Relaxed structures: Cr7Ge

Biaxial strain was applied to Cr7Ge in the (111) plane. Positive strain is tensile. The atoms and the rest of the lattice relaxed, so that the only stress is the imposed one.

Cr7Ge (Pm-3), relaxed in HISS (our DFT code):
{"group": "Pm-3", "cell": {"a": 4.484}, "sites": [["Cr", "1a", 0, 0, 0], ["Cr", "6f", 0, 0.5, 0.2429], ["Ge", "1b", 0.5, 0.5, 0.5]]}

Cr7Ge (Pm-3), -2% biaxial strain in the (111) plane, relaxed in r2SCAN (our DFT code) (doubtful):
{"group": "R-3", "cell": {"a": 6.285, "c": 8.026}, "sites": [["Cr", "3a", 0, 0, 0], ["Cr", "18f", 0.0039, 0.2526, 0.7498], ["Ge", "3b", 0, 0, 0.5]]}

Cr7Ge (Pm-3), -2% biaxial strain in the (111) plane, relaxed in PBEsol (Quantum ESPRESSO):
{"group": "R-3", "cell": {"a": 6.256, "c": 7.989}, "sites": [["Cr", "3a", 0, 0, 0], ["Cr", "18f", 0.0032, 0.2519, 0.7494], ["Ge", "3b", 0, 0, 0.5]]}

Cr7Ge (Pm-3), -2% biaxial strain in the (111) plane, relaxed in HSE06 (our DFT code):
{"group": "R-3", "cell": {"a": 6.243, "c": 7.999}, "sites": [["Cr", "3a", 0, 0, 0], ["Cr", "18f", 0.0057, 0.2545, 0.7503], ["Ge", "3b", 0, 0, 0.5]]}

Cr7Ge (Pm-3), -2% biaxial strain in the (111) plane, relaxed in HISS (our DFT code):
{"group": "R-3", "cell": {"a": 6.215, "c": 8.033}, "sites": [["Cr", "3a", 0, 0, 0], ["Cr", "18f", 0.007, 0.2572, 0.7474], ["Ge", "3b", 0, 0, 0.5]]}

Cr7Ge (Pm-3), -1% biaxial strain in the (111) plane, relaxed in r2SCAN (our DFT code) (doubtful):
{"group": "R-3", "cell": {"a": 6.349, "c": 7.939}, "sites": [["Cr", "3a", 0, 0, 0], ["Cr", "18f", 0.0034, 0.2521, 0.7506], ["Ge", "3b", 0, 0, 0.5]]}

Cr7Ge (Pm-3), -1% biaxial strain in the (111) plane, relaxed in PBEsol (Quantum ESPRESSO):
{"group": "R-3", "cell": {"a": 6.32, "c": 7.902}, "sites": [["Cr", "3a", 0, 0, 0], ["Cr", "18f", 0.0025, 0.2515, 0.7501], ["Ge", "3b", 0, 0, 0.5]]}

Cr7Ge (Pm-3), -1% biaxial strain in the (111) plane, relaxed in HSE06 (our DFT code):
{"group": "R-3", "cell": {"a": 6.307, "c": 7.899}, "sites": [["Cr", "3a", 0, 0, 0], ["Cr", "18f", 0.0052, 0.2535, 0.7514], ["Ge", "3b", 0, 0, 0.5]]}

Cr7Ge (Pm-3), -1% biaxial strain in the (111) plane, relaxed in HISS (our DFT code):
{"group": "R-3", "cell": {"a": 6.278, "c": 7.896}, "sites": [["Cr", "3a", 0, 0, 0], ["Cr", "18f", 0.006, 0.2552, 0.7503], ["Ge", "3b", 0, 0, 0.5]]}

Cr7Ge (Pm-3), +1% biaxial strain in the (111) plane, relaxed in r2SCAN (our DFT code) (doubtful):
{"group": "R-3", "cell": {"a": 6.477, "c": 7.772}, "sites": [["Cr", "3a", 0, 0, 0], ["Cr", "18f", 0.0023, 0.7517, 0.7522], ["Ge", "3b", 0, 0, 0.5]]}

Cr7Ge (Pm-3), +1% biaxial strain in the (111) plane, relaxed in PBEsol (Quantum ESPRESSO):
{"group": "R-3", "cell": {"a": 6.447, "c": 7.738}, "sites": [["Cr", "3a", 0, 0, 0], ["Cr", "18f", 0.0012, 0.751, 0.7517], ["Ge", "3b", 0, 0, 0.5]]}

Cr7Ge (Pm-3), +1% biaxial strain in the (111) plane, relaxed in HSE06 (our DFT code):
{"group": "R-3", "cell": {"a": 6.434, "c": 7.71}, "sites": [["Cr", "3a", 0, 0, 0], ["Cr", "18f", 0.0042, 0.7531, 0.7532], ["Ge", "3b", 0, 0, 0.5]]}

Cr7Ge (Pm-3), +1% biaxial strain in the (111) plane, relaxed in HISS (our DFT code):
{"group": "R-3", "cell": {"a": 6.405, "c": 7.654}, "sites": [["Cr", "3a", 0, 0, 0], ["Cr", "18f", 0.0035, 0.7536, 0.7534], ["Ge", "3b", 0, 0, 0.5]]}

Cr7Ge (Pm-3), +2% biaxial strain in the (111) plane, relaxed in r2SCAN (our DFT code) (doubtful):
{"group": "R-3", "cell": {"a": 6.541, "c": 7.695}, "sites": [["Cr", "3a", 0, 0, 0], ["Cr", "18f", 0.002, 0.752, 0.7529], ["Ge", "3b", 0, 0, 0.5]]}

Cr7Ge (Pm-3), +2% biaxial strain in the (111) plane, relaxed in PBEsol (Quantum ESPRESSO):
{"group": "R-3", "cell": {"a": 6.511, "c": 7.662}, "sites": [["Cr", "3a", 0, 0, 0], ["Cr", "18f", 0.0008, 0.7512, 0.7525], ["Ge", "3b", 0, 0, 0.5]]}

Cr7Ge (Pm-3), +2% biaxial strain in the (111) plane, relaxed in HSE06 (our DFT code):
{"group": "R-3", "cell": {"a": 6.498, "c": 7.621}, "sites": [["Cr", "3a", 0, 0, 0], ["Cr", "18f", 0.0038, 0.7538, 0.754], ["Ge", "3b", 0, 0, 0.5]]}

Cr7Ge (Pm-3), +2% biaxial strain in the (111) plane, relaxed in HISS (our DFT code):
{"group": "R-3", "cell": {"a": 6.468, "c": 7.549}, "sites": [["Cr", "3a", 0, 0, 0], ["Cr", "18f", 0.0026, 0.7544, 0.7537], ["Ge", "3b", 0, 0, 0.5]]}

Cr7Ge (Pm-3), +2% biaxial strain in the (111) plane, other dimensions held, relaxed in r2SCAN (our DFT code) (doubtful):
{"group": "R-3", "cell": {"a": 6.541, "c": 7.854}, "sites": [["Cr", "3a", 0, 0, 0], ["Cr", "18f", 0.0031, 0.7521, 0.7525], ["Ge", "3b", 0, 0, 0.5]]}

Cr7Ge (Pm-3), +2% biaxial strain in the (111) plane, other dimensions held, relaxed in PBEsol (Quantum ESPRESSO):
{"group": "R-3", "cell": {"a": 6.511, "c": 7.818}, "sites": [["Cr", "3a", 0, 0, 0], ["Cr", "18f", 0.0017, 0.7513, 0.7519], ["Ge", "3b", 0, 0, 0.5]]}

Cr7Ge (Pm-3), +2% biaxial strain in the (111) plane, other dimensions held, relaxed in HSE06 (our DFT code):
{"group": "R-3", "cell": {"a": 6.498, "c": 7.802}, "sites": [["Cr", "3a", 0, 0, 0], ["Cr", "18f", 0.0055, 0.7538, 0.7537], ["Ge", "3b", 0, 0, 0.5]]}

Cr7Ge (Pm-3), +2% biaxial strain in the (111) plane, other dimensions held, relaxed in HISS (our DFT code):
{"group": "R-3", "cell": {"a": 6.468, "c": 7.767}, "sites": [["Cr", "3a", 0, 0, 0], ["Cr", "18f", 0.0045, 0.7542, 0.7538], ["Ge", "3b", 0, 0, 0.5]]}
